Relaxed structures: F-43m InAs(110) on P2/c ScNbO4(110)

3 cells of InAs(110) on 2 of ScNbO4(110), with [1-12] along [1-10]; the film is strained by −0.1% and −3.6% in the plane and +1.3% along its normal. The learned potential PET-MAD placed the film on the substrate, for up to three pairs of terminations. DFT then relaxed up to 6 Å on each side of the interface, with the rest of the substrate held and the rest of the film rigid, and the same atoms of each slab alone.

The interface (33 As, 33 In, 20 Nb, 80 O and 20 Sc atoms), relaxed in r2SCAN+rVV10:
186
Lattice="-0.0962 7.4417 0 -10.1778 0 0 0 0 56" pbc="T T F"
O -6.346 0.839 6.857
O -1.257 0.839 6.857
O -5.863 4.289 6.913
O -0.774 4.289 6.913
Sc -6.095 6.288 7.493
Sc -1.007 6.288 7.493
Nb -6.355 2.581 7.589
Nb -1.267 2.581 7.589
O -8.081 2.981 7.981
O -2.992 2.981 7.981
O -9.42 6.882 8.09
O -4.331 6.882 8.09
O -5.469 2.303 9.229
O -0.38 2.303 9.229
O -7.075 5.982 9.223
O -1.986 5.982 9.223
Nb -8.751 6.907 9.805
Nb -3.662 6.907 9.805
Sc -8.775 3.164 9.856
Sc -3.687 3.164 9.856
O -7.917 1.176 10.055
O -2.828 1.176 10.055
O -9.678 4.988 10.091
O -4.59 4.988 10.091
O -7.025 3.673 10.929
O -1.936 3.673 10.929
O -5.284 7.287 10.88
O -0.195 7.287 10.88
Sc -6.198 1.618 11.149
Sc -1.109 1.618 11.149
Nb -6.206 5.343 11.157
Nb -1.117 5.343 11.157
O -7.813 6.351 11.664
O -2.724 6.351 11.664
O -9.569 2.643 11.784
O -4.48 2.643 11.784
O -5.443 5.283 12.87
O -0.355 5.283 12.87
O -7.155 1.581 12.964
O -2.066 1.581 12.964
Nb -8.761 2.604 13.479
Nb -3.672 2.604 13.479
Sc -8.809 6.321 13.482
Sc -3.72 6.321 13.482
O -9.7 0.673 13.735
O -4.611 0.673 13.735
O -7.988 4.303 13.701
O -2.899 4.303 13.701
O -5.278 2.946 14.572
O -0.19 2.946 14.572
O -7.086 6.758 14.606
O -1.998 6.758 14.606
Nb -6.217 1.015 14.829
Nb -1.128 1.015 14.829
Sc -6.265 4.74 14.825
Sc -1.176 4.74 14.825
O -7.823 2.038 15.343
O -2.734 2.038 15.343
O -9.631 5.778 15.438
O -4.542 5.778 15.438
O -5.443 0.959 16.541
O -0.354 0.959 16.541
O -7.251 4.699 16.636
O -2.163 4.699 16.636
Sc -8.809 1.997 17.154
Sc -3.72 1.997 17.154
Nb -8.857 5.722 17.15
Nb -3.769 5.722 17.15
O -9.796 3.791 17.407
O -4.707 3.791 17.407
O -8.084 7.421 17.373
O -2.995 7.421 17.373
O -5.375 6.064 18.243
O -0.286 6.064 18.243
O -7.086 2.433 18.277
O -1.998 2.433 18.277
Sc -6.265 0.416 18.497
Sc -1.176 0.416 18.497
Nb -6.313 4.132 18.5
Nb -1.224 4.132 18.5
O -7.919 5.156 19.015
O -2.83 5.156 19.015
O -9.631 1.454 19.109
O -4.542 1.454 19.109
O -5.52 4.084 20.202
O -0.428 4.088 20.207
O -7.249 0.371 20.295
O -2.16 0.388 20.324
Nb -8.855 1.374 20.82
Nb -3.772 1.396 20.814
Sc -8.878 5.096 20.844
Sc -3.797 5.125 20.812
O -8.058 3.062 21.049
O -2.982 3.084 21.046
O -4.786 6.907 21.042
O -9.875 6.868 21.127
O -0.288 1.722 21.909
O -5.372 1.755 21.897
O -7.171 5.536 21.935
O -2.1 5.547 21.97
Sc -1.232 3.533 22.118
Sc -6.328 3.55 22.152
Nb -6.373 7.234 22.157
Nb -1.329 7.258 22.209
O -7.915 0.79 22.692
O -4.599 4.584 22.729
O -2.888 0.795 22.782
O -9.671 4.362 22.834
O -5.614 7.269 23.824
O -0.611 7.209 23.889
O -7.14 3.584 24.02
O -2.022 3.593 23.972
Nb -3.679 4.248 24.327
Sc -8.869 0.376 24.384
Sc -3.927 0.777 24.517
Nb -8.792 4.139 24.482
O -8.432 5.935 24.802
O -4.521 2.695 24.883
O -9.235 2.185 25.195
O -3.517 5.864 25.307
As -2.476 1.5 26.902
As -6.118 6.951 26.955
As -9.506 4.454 27.15
In -10.141 1.985 27.217
In -3.561 6.575 27.404
In -6.946 4.595 27.584
In -3.27 2.684 29.114
In -6.679 0.448 29.284
As -9.268 0.589 29.289
As -5.871 2.949 29.29
As -2.578 5.214 29.363
In -10.196 5.586 29.391
As -2.533 1.659 31.441
In -10.112 1.727 31.488
As -9.306 4.221 31.46
In -6.698 4.168 31.479
In -3.383 6.593 31.468
As -5.974 6.681 31.471
In -6.68 0.434 33.644
As -9.275 0.454 33.644
As -5.915 2.934 33.644
In -3.319 2.915 33.644
In -10.136 5.395 33.644
As -2.554 5.415 33.644
In -10.088 1.674 35.825
As -2.506 1.694 35.825
As -9.323 4.175 35.825
In -6.728 4.155 35.825
In -3.367 6.635 35.825
As -5.963 6.655 35.825
In -6.68 0.434 38.005
As -9.275 0.454 38.005
As -5.915 2.934 38.005
In -3.319 2.915 38.005
In -10.136 5.395 38.005
As -2.554 5.415 38.005
In -10.088 1.674 40.186
As -2.506 1.694 40.186
As -9.323 4.175 40.186
In -6.728 4.155 40.186
In -3.367 6.635 40.186
As -5.963 6.655 40.186
In -6.68 0.434 42.366
As -9.275 0.454 42.366
As -5.915 2.934 42.366
In -3.319 2.915 42.366
In -10.136 5.395 42.366
As -2.554 5.415 42.366
In -10.098 1.701 44.507
In -6.738 4.181 44.507
In -3.377 6.662 44.507
As -2.521 1.726 44.572
As -9.339 4.206 44.572
As -5.978 6.687 44.572
As -9.278 0.446 46.681
As -5.917 2.927 46.681
As -2.557 5.407 46.681
In -6.681 0.422 46.816
In -3.321 2.903 46.816
In -10.138 5.383 46.816
In -0.168 2.043 48.417
In -6.985 4.524 48.417
In -3.624 7.005 48.417
As -2.634 1.872 49.169
As -9.451 4.353 49.169
As -6.09 6.833 49.169

The strained slab of F-43m InAs(110) alone (33 As and 33 In atoms), relaxed in r2SCAN+rVV10:
66
Lattice="-0.0962 7.4417 0 -10.1778 0 0 0 0 35.84" pbc="T T F"
As -2.604 1.873 6.75
As -9.42 4.354 6.75
As -6.06 6.834 6.75
In -0.14 2.045 7.506
In -6.957 4.526 7.506
In -3.597 7.007 7.506
In -6.65 0.42 9.095
In -3.289 2.9 9.095
In -10.107 5.381 9.095
As -9.249 0.448 9.248
As -5.888 2.929 9.248
As -2.528 5.409 9.248
As -2.496 1.732 11.348
As -9.313 4.212 11.348
As -5.953 6.692 11.348
In -10.071 1.703 11.415
In -6.711 4.183 11.415
In -3.35 6.664 11.415
In -6.651 0.437 13.558
As -9.247 0.457 13.558
As -5.886 2.938 13.558
In -3.291 2.918 13.558
In -10.108 5.398 13.558
As -2.526 5.418 13.558
In -10.06 1.678 15.738
As -2.478 1.697 15.738
As -9.295 4.178 15.738
In -6.699 4.158 15.738
In -3.339 6.639 15.738
As -5.934 6.659 15.738
In -6.651 0.437 17.919
As -9.247 0.457 17.919
As -5.886 2.938 17.919
In -3.291 2.918 17.919
In -10.108 5.398 17.919
As -2.526 5.418 17.919
In -10.06 1.678 20.099
As -2.478 1.697 20.099
As -9.295 4.178 20.099
In -6.699 4.158 20.099
In -3.339 6.639 20.099
As -5.934 6.659 20.099
In -6.651 0.437 22.28
As -9.247 0.457 22.28
As -5.886 2.938 22.28
In -3.291 2.918 22.28
In -10.108 5.398 22.28
As -2.526 5.418 22.28
In -10.07 1.704 24.421
In -6.71 4.184 24.421
In -3.349 6.665 24.421
As -2.493 1.729 24.486
As -9.31 4.21 24.486
As -5.95 6.69 24.486
As -9.249 0.45 26.595
As -5.889 2.93 26.595
As -2.528 5.411 26.595
In -6.653 0.425 26.73
In -3.293 2.906 26.73
In -10.11 5.387 26.73
In -0.139 2.047 28.33
In -6.957 4.527 28.33
In -3.596 7.008 28.33
As -2.606 1.875 29.083
As -9.423 4.356 29.083
As -6.062 6.836 29.083
